Relaxed surfaces of In2TeO6 (P321)

Miller indices refer to the conventional cell with roughly a = 8.9 Å, c = 4.8 Å. A slab's termination, or an adsorbate's site, needn't be the most stable one. Unless it was free, the lattice is the bulk crystal's, which may come from another functional.

A (01-11) slab (18 In, 54 O and 9 Te atoms), relaxed in r2SCAN with the first 33 atoms held:
81
Lattice="8.9245 0 0 -4.4623 9.121 0 0 0 26.7294" pbc="T T F"
O 3.037 5.978 11.15
O 5.803 5.855 11.227
O 5.803 1.86 11.274
In 2.621 3.858 11.251
O 3.037 1.737 11.351
O 0.147 5.927 11.557
In 1.65 7.565 11.785
In 7.614 1.935 12.456
O 3.201 8.846 12.512
O 0.084 8.89 12.585
Te 4.462 1.697 12.655
O 4.244 3.614 12.732
O -2.982 8.525 12.713
O -1.451 4.013 12.757
O 1.304 3.797 12.892
Te 0 5.144 13.303
In 5.624 5.144 13.303
O 1.304 6.49 13.714
O -1.451 6.274 13.849
O 5.942 1.762 13.892
O 4.244 6.673 13.873
O 0.084 1.398 14.02
Te 4.462 8.59 13.951
O 3.201 1.442 14.093
In -1.31 8.353 14.15
In 1.65 2.722 14.82
O 0.147 4.36 15.048
O -3.121 8.427 15.331
O 3.037 8.55 15.254
O 5.803 4.432 15.378
In 2.621 6.429 15.355
O 3.037 4.309 15.455
O 0.147 8.499 15.661
O 1.392 8.395 7.256
O 0.381 3.567 7.364
In 1.522 5.161 8.039
O 7.399 1.558 8.344
O 3.187 6.344 8.317
In 3.204 8.61 8.424
O 4.305 1.184 8.539
O -0.016 6.524 8.456
O 1.135 1.102 8.647
O 5.912 5.942 8.63
Te 0.146 8.471 8.669
Te 0.025 2.577 8.989
In 5.665 2.609 9.325
O -1.444 3.746 9.549
O 4.165 4.088 9.648
O 1.251 3.925 9.71
Te 4.492 6.014 9.823
O -1.317 8.16 9.836
O 4.511 7.958 9.9
O 1.565 8.44 9.892
In -1.357 5.832 10.021
In 1.554 0.266 10.705
O -0.006 1.798 10.796
In 6.101 0.994 15.956
O 4.549 2.326 16.709
In -1.309 4.422 16.695
O 1.387 1.943 16.761
O 7.642 2.211 16.768
Te 4.491 4.291 16.799
O -1.449 6.56 16.763
O 4.183 6.218 16.856
O 1.273 6.348 16.908
In -3.224 7.618 17.267
Te -0.021 7.673 17.454
O 1.276 9.042 17.874
O 5.914 4.452 17.979
O -1.482 8.817 17.959
O 4.407 9.045 17.977
In 3.053 1.798 18.086
Te 0.016 1.917 18.21
O 3.185 3.98 18.208
O 0.07 3.884 18.28
In 1.643 5.366 18.823
O 0.061 6.83 19.111
In 2.792 8.614 19.308
O 1.471 1.824 19.411
O 7.618 1.54 19.519
O 2.88 6.703 19.794

A (03-32) slab (36 In, 108 O and 18 Te atoms), relaxed in r2SCAN:
162
Lattice="8.9245 0 0 0 21.2145 0 0 0 25.8727" pbc="T T F"
O 5.958 21.127 7.291
O 5.814 6.481 7.355
O 7.459 15.355 7.698
O 7.201 2.312 8.07
O 4.209 1.801 8.239
O 4.46 8.784 8.184
O 7.666 8.828 8.209
O 0.753 1.707 8.305
In 7.679 0.14 8.407
O 4.748 16.036 8.448
O 1.191 4.511 8.461
O 5.194 12.009 8.456
In 6.82 13.611 8.502
Te 4.528 6.992 8.586
In 6.699 17.004 8.564
Te 4.654 0.026 8.674
Te 8.732 3.308 8.673
In 5.462 3.465 8.677
O 7.424 4.714 8.711
O 4.068 5.031 8.691
In 7.525 6.906 8.725
In 6.255 10.202 8.696
O 7.635 18.961 8.727
O 4.463 19.377 8.665
O 7.823 11.802 8.864
O 1.61 11.837 8.957
O 1.452 18.744 9.01
O 2.8 7.071 9.474
In 3.499 12.24 9.693
O 6.044 0.261 9.928
O 8.856 13.96 9.871
O 3.061 14.333 9.889
O 0.046 20.936 9.95
O 3.151 21.174 9.898
O 5.722 6.912 10.029
In 2.452 5.001 10.141
O 0.159 7.026 10.173
In 1.676 8.758 10.246
Te 0.245 12.095 10.23
O 5.849 14.241 10.244
Te 4.465 15.598 10.245
Te 0.025 18.98 10.167
In 3.148 18.887 10.28
In 1.569 1.238 10.4
O 8.646 17.043 10.404
O 8.89 2.883 10.487
O 3.286 10.086 10.462
In 1.23 15.442 10.454
O 5.746 17.055 10.531
O 0.19 10.148 10.612
O 2.965 16.787 10.558
O 2.944 2.955 10.717
O 5.759 3.128 10.742
O 5.985 9.809 10.8
O 7.544 19.222 11.507
O 4.589 12.051 11.596
O 7.743 12.121 11.609
O 1.581 12.42 11.557
O 1.344 19.127 11.591
O 4.116 5.063 11.744
O 7.404 5.427 11.749
O 1.228 5.215 11.86
Te 4.495 10.175 11.946
O 4.514 19.387 11.935
In 6.129 20.875 11.944
In 7.508 3.361 12.031
Te 4.348 3.178 12.062
Te 8.858 6.642 12.069
O 4.577 15.172 12.136
In 7.118 17.168 12.067
In 5.579 6.639 12.183
O 1.322 7.959 12.219
In 7.668 10.03 12.198
O 4.477 1.265 12.304
O 7.467 7.892 12.338
O 4.221 8.265 12.291
In 6.152 13.469 12.256
O 7.53 1.173 12.39
O 1.328 0.853 12.526
O 1.373 15.26 12.544
O 7.545 15.148 12.626
O 3.083 10.387 13.246
O 5.79 3.467 13.347
O 5.835 10.275 13.328
O 3.068 3.147 13.483
O 3.005 17.643 13.535
O 0.015 3.054 13.569
In 1.69 12.065 13.616
O 8.683 17.27 13.582
O 0.114 10.362 13.737
In 3.205 15.504 13.674
O 5.785 17.576 13.654
In 1.117 18.895 13.689
In 3.046 0.959 13.841
Te 8.811 1.142 13.81
In 2.656 8.366 13.806
Te 4.396 18.892 13.804
In 1.667 4.659 13.929
O 0.051 6.147 13.938
Te 0.032 15.36 13.927
O 5.691 20.32 14.013
O 2.941 20.107 14.124
O 8.578 20.472 14.128
O 5.807 6.408 14.282
O 6.043 13.114 14.315
O 3.281 13.413 14.264
O 0.127 13.484 14.277
O 3.082 6.312 14.366
O 1.296 1.192 15.131
O 1.523 15.726 15.073
O 7.406 1.365 15.156
O 1.283 8.48 15.342
O 7.427 8.747 15.315
O 4.652 15.386 15.26
O 4.427 1.437 15.386
In 5.692 10.092 15.419
O 7.748 15.449 15.411
In 6.031 3.082 15.472
O 4.184 8.492 15.468
In 7.61 6.647 15.593
Te 0.003 9.936 15.627
O 1.386 11.293 15.629
Te 4.707 13.439 15.642
In 6.138 16.776 15.626
Te 4.487 6.555 15.705
O 4.622 18.509 15.699
In 6.915 20.533 15.732
O 1.26 18.622 15.844
O 1.581 4.059 15.944
O 4.508 4.598 15.923
O 7.613 4.361 15.974
O 7.523 11.202 15.983
O 4.393 11.575 16.002
In 7.961 13.294 16.18
O 7.262 18.463 16.398
O 5.914 6.79 16.863
O 6.072 13.697 16.916
O 3.361 13.733 17.008
O 3.173 6.573 17.145
In 3.063 18.629 17.148
In 0.999 0.855 17.195
Te 4.27 1.012 17.2
Te 0.192 4.294 17.199
O 0 6.157 17.208
In 1.793 15.332 17.176
O 8.53 20.504 17.182
O 2.962 20.82 17.161
In 2.237 8.53 17.309
Te 0.066 18.543 17.287
O 0.286 9.498 17.425
In 2.358 11.923 17.371
O 0.732 13.525 17.417
O 5.654 21.023 17.411
In 3.217 4.179 17.466
O 8.672 2.519 17.634
O 5.215 2.613 17.568
O 3.203 16.707 17.664
O 8.922 16.751 17.688
O 2.739 2.008 17.803
O 2.996 10.179 18.175
O 1.352 19.053 18.518
O 1.496 4.408 18.582

A (01-11) slab (18 In, 54 O and 9 Te atoms), relaxed in r2SCAN with the first 32 atoms held:
81
Lattice="8.9245 0 0 -4.4623 9.121 0 0 0 26.4465" pbc="T T F"
O 0.147 1.788 11.068
O 3.037 5.978 11.274
O 5.803 1.86 11.398
In 2.621 3.858 11.375
O 5.803 5.855 11.351
O 3.037 1.737 11.476
O 0.147 5.927 11.681
In 1.65 7.565 11.909
In 7.614 1.935 12.58
O 3.201 8.846 12.636
O 0.084 8.89 12.709
Te 4.462 1.697 12.779
O -2.982 8.525 12.837
O 4.244 3.614 12.856
O -1.451 4.013 12.881
O 1.304 3.797 13.016
Te 0 5.144 13.427
In 5.624 5.144 13.427
O 1.304 6.49 13.838
O 5.942 1.762 14.017
O -1.451 6.274 13.973
O 4.244 6.673 13.997
O 0.084 1.398 14.145
Te 4.462 8.59 14.075
O 3.201 1.442 14.218
In -1.31 8.353 14.274
In 1.65 2.722 14.944
O 0.147 4.36 15.172
O 3.037 8.55 15.378
O 5.803 4.432 15.502
In 2.621 6.429 15.479
O -3.121 8.427 15.455
O 3.242 3.411 7.243
O -1.287 8.561 7.219
O 4.711 3.397 7.255
O 1.47 8.384 7.336
In 2.808 1.439 7.491
O 0.442 3.303 7.547
In 1.725 4.929 8.048
O 0.086 6.305 8.487
O 3.23 6.295 8.484
O 7.5 1.458 8.624
Te 0.04 8.261 8.566
In 3.078 8.487 8.628
O 5.919 5.839 8.771
O 4.362 1.063 8.883
O 1.299 1.154 8.908
In 5.611 2.735 9.15
Te 0.008 2.558 9.255
O -1.456 3.692 9.763
O 1.227 3.93 9.869
O 4.161 4.091 9.934
Te 4.5 5.992 9.949
O -1.266 7.985 10.001
O 4.547 7.953 10.026
O 1.436 8.251 9.962
In -1.32 5.801 10.072
In 1.678 0.133 10.81
O 2.955 4.317 15.77
In 6.045 0.909 15.976
O -0.077 8.578 16.012
O 4.551 2.359 16.624
In -1.327 4.437 16.731
O 7.595 2.114 16.845
Te 4.52 4.255 16.931
O 1.497 1.822 17.039
O 1.302 6.538 17.033
O 4.142 6.146 17.14
O -1.435 6.551 17.202
In -3.272 7.634 17.395
Te -0.011 7.738 17.815
In 3.372 1.541 18.052
O 5.939 4.292 18.117
O 4.296 8.944 18.136
O 5.375 0.251 18.172
Te -0.072 1.727 18.205
O 0.079 3.872 18.181
O 3.236 3.786 18.457
O -1.615 8.707 18.496
In 1.602 5.142 18.564
O 0.458 6.754 19.38

A (11-21) slab (24 In, 72 O and 12 Te atoms), relaxed in r2SCAN with the first 42 atoms held:
108
Lattice="10.154 0 0 -1.6118 10.0253 0 0 0 27.2053" pbc="T T F"
Te 3.485 0.118 11.247
O 7.859 2.791 11.384
O 3.981 5.702 11.366
In 7.092 0.813 11.646
In -0.323 7.131 11.646
O 0.178 9.273 11.562
O 9.015 5.098 11.862
In 3.17 3.72 12.005
O 5.277 8.646 12.031
O 2.701 1.639 12.142
In 6.927 4.63 12.182
In 3.472 7.574 12.182
In 0.695 0.816 12.573
O 1.508 6.671 12.649
O 7.308 10 12.621
O 5.205 3.48 12.809
Te 6.93 8.134 12.86
O 2.582 9.463 12.909
O -0.034 2.813 12.972
O 6.294 6.357 13.207
O 8.713 7.773 13.472
O 6.532 1.231 13.733
O 2.425 4.378 13.898
O 7.421 3.809 14.175
O 3.603 6.857 14.219
O 1.467 0.299 14.462
Te 5.796 2.829 14.529
Te 1.833 6.124 14.472
O 6.291 8.414 14.647
O 0.016 5.503 14.665
O 4.1 1.959 14.844
In 9.402 3.524 14.928
In 1.987 9.842 14.928
O 1.171 7.809 15.144
O 9.199 1.332 15.313
In 5.48 6.432 15.287
O 5.012 4.35 15.424
In 7.394 0.26 15.464
In -0.917 7.342 15.464
O 1.076 2.686 15.903
In 3.005 3.527 15.855
O 3.818 9.382 15.931
O 0.321 5.699 7.229
O 6.158 9.037 7.321
O 1.268 8.286 7.503
O 9.07 1.454 7.682
O 5.481 4.885 7.92
O 5.429 0.176 7.955
Te 7.394 0.684 8.033
O 2.067 2.626 8.024
Te -0.204 7.269 8.105
O 6.574 2.416 8.229
O 8.12 6.529 8.177
In 3.114 8.184 8.497
O -1.17 8.914 8.517
In 7.471 4.434 8.561
In 0.83 1.068 8.692
In 4.315 1.935 8.748
In 1.344 4.48 8.674
O 2.963 5.899 8.668
In 6.962 8.077 9.156
O 9.363 3.913 9.32
O 4.968 7.329 9.271
O 2.854 0.582 9.489
Te 4.621 5.432 9.524
O 0.394 6.696 9.746
O 7.764 0.073 9.761
O 4.027 3.636 9.915
O 6.413 5.195 10.254
O 2.6 8.517 10.488
O 0.091 1.648 10.607
O 5.089 1.084 10.773
O 1.313 4.091 10.844
O 7.718 7.683 11.115
Te -0.459 3.416 11.192
Te 0.701 0.831 16.144
O 7.51 6.252 16.15
O 6.489 2.141 16.187
O 2.269 5.495 16.244
O 8.576 9.084 16.418
O 2.477 0.45 16.757
O 8.843 3.989 16.94
O 4.609 7.055 17.1
O -0.396 6.582 17.462
O 5.906 9.526 17.509
O 3.853 3.015 17.674
Te 4.097 8.823 17.82
O 0.078 1.133 17.918
Te 8.139 5.547 17.868
In 1.549 6.143 18.141
O 2.245 8.153 18.098
O 6.418 4.666 18.157
In 6.035 2.442 18.378
O 4.961 0.437 18.503
In 7.855 9.095 18.491
In 9.498 2.941 18.734
O 1.329 3.978 18.753
O 7.288 7.04 18.781
In 1.142 9.969 18.818
In 5.254 6.208 18.979
O 7.804 1.933 19.226
Te 3.106 3.429 19.33
O 3.291 5.395 19.311
O 8.933 4.874 19.417
O 4.637 8.131 19.496
O -0.509 8.992 19.46
O 2.415 1.797 19.886
O 4.801 3.309 20.082

A (10-11) slab (18 In, 54 O and 9 Te atoms), relaxed in r2SCAN with the first 32 atoms held:
81
Lattice="8.9245 0 0 4.4623 9.121 0 0 0 26.5442" pbc="T T F"
O 1.451 2.57 10.904
O 7.62 2.354 11.039
O 11.907 7.149 10.967
In 7.275 0.15 11.166
O 4.681 2.418 11.274
In 6.304 3.858 11.701
O 4.681 5.297 12.127
In 7.275 7.565 12.235
O 2.982 0.566 12.434
O 7.62 5.361 12.362
O 10.376 5.145 12.497
O 5.724 0.246 12.635
O 8.84 0.292 12.707
In 1.31 1.935 12.906
Te 4.462 1.652 13.033
O 3.121 2.966 13.488
O 5.888 2.842 13.565
O 8.778 3.231 13.696
In 3.3 5.144 13.753
Te 8.925 5.144 13.753
O 8.778 7.056 13.809
O 5.888 7.445 13.94
O 12.046 7.321 14.017
Te 4.462 8.635 14.472
In 10.235 8.353 14.6
O 4.378 0.874 14.799
O 1.262 0.92 14.87
O 10.376 5.142 15.008
O 7.445 0.6 15.071
O 7.62 4.926 15.143
In 7.275 2.722 15.27
O 4.681 4.99 15.378
O 9.433 9.05 7.179
In 5.918 1.623 7.961
O 4.587 3.069 8.081
O 7.383 7.15 8.065
O 7.567 2.952 8.192
O 1.392 2.555 8.341
In 7.359 5.133 8.476
O 10.003 6.636 8.496
O 4.53 6.846 8.631
Te 8.99 8.167 8.796
In 5.805 8.463 8.934
O 3.127 0.365 9.217
O 8.695 0.645 9.474
In 3.228 2.647 9.522
O 5.865 0.239 9.587
Te 8.956 2.558 9.596
O 8.774 4.459 9.843
O 5.908 4.897 9.912
O 3.105 4.788 9.952
Te 4.443 6.083 10.352
In 10.238 5.844 10.463
O 8.697 7.389 10.609
O 5.7 7.498 10.866
In 6.37 6.477 15.762
O 4.68 7.88 16.261
In 2.836 0.958 16.371
O 3.036 3.094 16.632
O 10.277 7.873 16.62
O 5.792 2.794 16.732
O 7.589 7.961 16.692
O 8.791 2.894 16.773
In 10.358 4.489 16.996
Te 4.527 4.224 17.156
O 5.943 5.472 17.621
O 3.197 5.552 17.638
O 8.891 5.799 17.602
In 12.085 7.719 17.686
O 1.418 0.871 18.086
Te 8.956 7.699 18.071
O 4.285 0.496 18.213
Te 9.027 2.099 18.446
O 7.67 0.717 18.45
In 5.795 1.819 18.648
O 4.625 3.531 18.92
O 10.029 3.549 19.022
In 7.484 5.116 18.989
O 10.525 7.659 19.136
O 7.474 3.061 19.357
O 7.766 7.127 19.465

A (11-20) slab (18 In, 54 O and 9 Te atoms), relaxed in r2SCAN with the first 27 atoms held:
81
Lattice="4.8433 0 0 0 15.4577 0 0 0 26.7563" pbc="T T F"
In 0 2.858 11.632
In 0 12.6 11.632
O 3.547 4.55 11.802
O 1.296 10.907 11.802
O 1.381 6.024 11.941
O 3.462 9.434 11.941
O 1.063 0.923 11.978
O 3.78 14.535 11.978
In 0 7.729 12.12
O 3.78 1.591 13.135
O 1.063 13.867 13.135
O 1.381 3.555 13.198
O 3.462 11.902 13.198
Te 0 0 13.282
Te 2.464 5.153 13.282
Te 2.379 10.305 13.282
O 3.547 6.735 13.501
O 1.296 8.722 13.501
O 3.547 4.172 14.544
O 1.296 11.286 14.544
In 2.422 2.269 14.593
In 2.422 13.188 14.593
O 1.063 0.668 14.734
O 1.381 5.878 14.708
O 3.462 9.579 14.708
O 3.78 14.79 14.734
In 2.422 7.729 15.124
O 1.431 3.177 7.263
O 3.412 12.281 7.263
O 4.036 6.553 7.421
O 0.807 8.905 7.421
O 3.574 1.581 7.488
O 1.269 13.876 7.488
In 0.288 4.79 7.721
In 4.555 10.667 7.721
In 0 0 7.923
Te 2.467 2.514 8.728
O 1.371 6.334 8.672
Te 0 7.729 8.687
O 3.472 9.123 8.672
Te 2.376 12.944 8.728
O 3.502 4.118 8.789
O 1.342 11.34 8.789
O 1.344 1.009 9.099
O 3.5 14.448 9.099
O 1.288 3.575 9.971
O 3.555 11.882 9.971
In 2.476 5.453 10.169
O 3.931 6.927 10.225
O 0.912 8.531 10.225
In 2.367 10.004 10.169
O 3.479 1.84 10.263
O 1.365 13.618 10.263
In 2.422 0 10.709
In 0.043 4.872 16.045
In 4.8 10.586 16.045
O 1.383 3.237 16.274
O 3.461 12.221 16.274
O 3.41 1.638 16.431
O 1.433 13.82 16.431
O 3.759 6.794 16.48
O 1.084 8.664 16.48
In 0 0 16.566
O 3.682 4.081 17.606
O 1.053 6.156 17.57
O 3.79 9.302 17.57
O 1.161 11.377 17.606
Te 2.415 2.614 17.798
Te 0 7.729 17.811
Te 2.428 12.844 17.798
O 1.174 1.108 17.964
O 3.669 14.35 17.964
In 2.613 5.494 18.739
In 2.23 9.964 18.739
O 1.562 3.755 19.061
O 3.281 11.703 19.061
O 3.384 1.752 19.242
O 3.769 7.046 19.232
O 1.074 8.412 19.232
O 1.459 13.706 19.242
In 2.422 0 19.275
